Relaxed structures from a DFT study of gaseous AsHCl2; name: dichloroarsine

They can include metastable forms and fragments. An ion may have rearranged or come apart. Learned potentials proposed many of the starting structures.

The neutral form of AsHCl2 (1 As, 2 Cl and 1 H atoms, singlet), relaxed in ωB97X-D3(BJ):
4
pbc="F F F"
As -0.077 -0.473 0.584
H -1.002 -0.778 -0.583
Cl 1.693 -0.372 -0.66
Cl -0.614 1.624 0.659

The cation of AsHCl2 (1 As, 2 Cl and 1 H atoms, charge +1, doublet), relaxed in ωB97X-D3(BJ):
4
pbc="F F F"
As -0.094 -0.344 0.358
H -1.105 -0.827 -0.661
Cl 1.771 -0.436 -0.519
Cl -0.572 1.608 0.823

The anion of AsHCl2 (1 As, 2 Cl and 1 H atoms, charge -1, doublet), relaxed in ωB97X-D3(BJ):
4
pbc="F F F"
As -0.404 -0.132 0.242
H 0.844 0.282 -0.508
Cl 0.074 1.816 1.671
Cl -0.514 -1.966 -1.405
